Relaxed structures from a DFT study of a free-standing (110) film of 8 cation layers cut from polar orthorhombic (Pca21) ZrO2; polar axis c, with 4 H2O taken up on each face per 37 Å² cell

They can include metastable forms, forms that only their symmetry keeps from distorting, and reference structures, such as a clean host or a free molecule. Many lattices were held, and may come from another functional. Learned potentials proposed many of the starting structures, and made any amorphous part.

A film (16 H, 40 O and 16 Zr atoms), relaxed in r2SCAN+rVV10:
72
Lattice="5.0847 0 0 0 7.3097 0 0 0 31.8" pbc="T T F"
O 3.53 5.764 6.978
H 2.176 2.849 7.077
H 3.106 4.894 7.11
H 2.825 6.405 7.166
H 0.306 7.014 7.184
O 0.954 0.218 7.685
H 0.278 1.894 7.654
O 0.083 2.862 7.754
H 4.156 2.98 7.771
O 2.642 3.156 7.861
H 4.421 5.44 8.425
H 3.182 1.397 8.623
O 5.011 5.292 9.207
O 3.201 0.706 9.305
Zr 1.305 3.566 9.525
O 2.386 5.373 9.682
Zr 1.26 7.083 9.687
O 0.634 1.726 10.18
O 3.098 3.184 10.6
Zr 3.776 5.21 11.167
Zr 3.857 1.456 11.286
O 0.007 6.858 11.401
O 0.493 4.08 11.469
O 2.563 7.122 11.545
O 0.01 1.729 12.956
O 3.04 4.676 12.97
O 2.551 1.916 13.11
Zr 1.276 0.029 13.201
Zr 1.242 3.573 13.312
O 0.522 5.54 13.818
O 3.079 7.04 14.319
Zr 3.796 1.705 14.821
Zr 3.797 5.243 14.941
O 5.07 3.385 15.037
O 0.54 0.611 15.158
O 2.527 3.549 15.194
O 3.081 1.166 16.642
O 5.068 5.538 16.607
O 2.528 5.702 16.762
Zr 1.255 3.843 16.859
Zr 1.254 0.072 16.979
O 0.536 2.047 17.48
O 3.066 3.547 17.98
Zr 3.784 5.514 18.488
Zr 3.817 1.747 18.599
O 0.008 7.172 18.689
O 2.552 0.047 18.845
O 0.5 4.412 18.83
O 0.019 1.968 20.256
O 3.037 5.007 20.332
O 2.548 2.229 20.398
Zr 1.314 0.324 20.513
Zr 1.233 3.879 20.634
O 0.555 5.905 21.199
O 3.175 0.053 21.619
Zr 3.801 2.006 22.113
O 4.928 3.716 22.119
Zr 3.847 5.523 22.276
O 0.658 1.073 22.495
O 2.468 3.797 22.593
H 0.639 0.382 23.177
H 1.88 3.649 23.377
O 0.101 5.933 23.938
H 1.615 6.11 24.03
O 2.626 6.227 24.047
O 3.497 1.559 24.115
H 2.822 7.195 24.147
H 2.85 2.074 24.616
H 0.287 2.683 24.633
H 0.566 4.194 24.691
H 4.719 6.24 24.723
O 0.991 3.325 24.822

A film (16 H, 40 O and 16 Zr atoms), relaxed in r2SCAN+rVV10:
72
Lattice="5.0847 0 0 0 7.3097 0 0 0 32.7" pbc="T T F"
O 3.525 5.75 6.981
H 2.174 2.835 7.081
H 3.101 4.881 7.114
H 2.819 6.391 7.171
H 0.303 7 7.189
O 0.95 0.204 7.69
H 0.276 1.879 7.657
O 0.081 2.848 7.755
H 4.154 2.964 7.773
O 2.64 3.141 7.866
H 4.418 5.425 8.428
H 3.179 1.381 8.627
O 5.007 5.277 9.21
O 3.198 0.689 9.308
Zr 1.301 3.551 9.528
O 2.382 5.357 9.686
Zr 1.256 7.067 9.691
O 0.631 1.71 10.184
O 3.094 3.167 10.603
Zr 3.772 5.193 11.171
Zr 3.853 1.439 11.29
O 0.003 6.842 11.404
O 0.49 4.064 11.471
O 2.56 7.104 11.548
O 0.006 1.713 12.958
O 3.037 4.657 12.973
O 2.547 1.898 13.112
Zr 1.272 0.011 13.204
Zr 1.239 3.557 13.315
O 0.518 5.522 13.821
O 3.074 7.021 14.322
Zr 3.792 1.686 14.822
Zr 3.793 5.223 14.946
O 5.066 3.366 15.04
O 0.535 0.592 15.159
O 2.523 3.53 15.196
O 3.076 1.146 16.642
O 5.065 5.519 16.609
O 2.525 5.681 16.766
Zr 1.25 3.824 16.861
Zr 1.251 0.052 16.978
O 0.532 2.026 17.482
O 3.06 3.525 17.983
Zr 3.781 5.492 18.495
Zr 3.812 1.726 18.597
O 0.006 7.152 18.689
O 2.551 0.025 18.847
O 0.496 4.389 18.829
O 0.008 1.95 20.256
O 3.034 4.976 20.335
O 2.544 2.202 20.406
Zr 1.308 0.303 20.513
Zr 1.227 3.855 20.633
O 0.546 5.877 21.18
O 3.159 0.023 21.632
Zr 3.807 1.973 22.114
O 4.921 3.686 22.13
Zr 3.854 5.497 22.282
O 0.661 1.055 22.481
O 2.448 3.781 22.599
H 0.61 0.345 23.152
H 1.823 3.674 23.341
O 0.141 6.046 23.847
H 1.625 6.047 24.008
O 3.422 1.48 24.122
O 2.648 6.124 24.086
H 2.855 7.088 24.197
H 4.19 1.711 24.668
H 1.942 2.162 24.739
H 4.794 6.107 24.704
O 1.115 2.662 24.958
H 1.349 3.201 25.719

A film (16 H, 40 O and 16 Zr atoms), relaxed in r2SCAN+rVV10:
72
Lattice="5.0847 0 0 0 7.3097 0 0 0 33.6" pbc="T T F"
H 3.903 5.829 7.012
O 3.669 6.378 7.765
H 1.651 0.041 8.034
H 2.249 2.958 7.998
H 4.493 6.888 7.971
H 0.312 1.98 8.507
O 0.884 0.273 8.581
O 0.106 2.943 8.618
H 4.167 3.021 8.695
O 2.683 3.021 8.853
H 4.372 5.395 9.364
H 3.156 1.414 9.55
O 4.996 5.286 10.107
O 3.209 0.704 10.22
Zr 1.316 3.571 10.423
O 2.384 5.382 10.576
Zr 1.271 7.093 10.589
O 0.623 1.734 11.069
O 3.095 3.191 11.521
Zr 3.775 5.213 12.072
Zr 3.856 1.457 12.189
O 0.007 6.866 12.296
O 0.496 4.09 12.37
O 2.557 7.121 12.448
O 0.012 1.734 13.856
O 3.041 4.682 13.875
O 2.552 1.919 14.013
Zr 1.274 0.033 14.105
Zr 1.243 3.578 14.211
O 0.521 5.546 14.719
O 3.079 7.045 15.22
Zr 3.796 1.711 15.722
Zr 3.797 5.248 15.844
O 5.071 3.391 15.937
O 0.538 0.616 16.06
O 2.527 3.554 16.096
O 3.08 1.172 17.542
O 5.069 5.544 17.507
O 2.529 5.707 17.664
Zr 1.255 3.849 17.758
Zr 1.255 0.077 17.879
O 0.536 2.053 18.38
O 3.065 3.552 18.881
Zr 3.786 5.519 19.391
Zr 3.816 1.754 19.496
O 0.009 7.179 19.587
O 2.555 0.053 19.746
O 0.5 4.416 19.727
O 0.014 1.978 21.155
O 3.039 5.007 21.232
O 2.549 2.232 21.304
Zr 1.313 0.33 21.412
Zr 1.232 3.885 21.531
O 0.551 5.906 22.079
O 3.163 0.053 22.532
Zr 3.813 2.005 23.012
O 4.926 3.716 23.027
Zr 3.858 5.526 23.18
O 0.665 1.083 23.381
O 2.453 3.812 23.495
H 0.613 0.374 24.051
H 1.829 3.702 24.24
O 0.142 6.077 24.747
H 1.626 6.077 24.907
O 3.428 1.515 25.021
O 2.65 6.154 24.985
H 2.856 7.117 25.095
H 4.195 1.747 25.566
H 1.956 2.21 25.629
H 4.794 6.139 25.603
O 1.132 2.722 25.835
H 1.366 3.271 26.588
